Relaxed structures from a DFT study of the gas-phase protolysis WOF4 + HI → WOF3I + HF

They can include metastable forms and fragments. Learned potentials proposed many of the starting structures.

A free molecule (3 F, 1 I, 1 O and 1 W atoms, singlet), relaxed in ωB97X-D3(BJ):
6
pbc="F F F"
W -0.046 -0.109 -0.079
F -1.704 0.695 0.121
F -0.874 -1.611 0.635
F 1.528 -0.923 0.464
I 1.025 2.172 0.595
O 0.071 -0.224 -1.736

The products' complex (4 F, 1 H, 1 I, 1 O and 1 W atoms, singlet), relaxed in ωB97X-D3(BJ):
8
pbc="F F F"
W 0.017 -0.401 -0.575
F 1.475 -1.056 0.361
F -0.474 0.4 1.741
F -0.98 -1.773 0.174
F -1.575 0.51 -0.832
O 0.367 -0.896 -2.124
I 1.217 1.979 -0.514
H -0.047 1.239 1.769
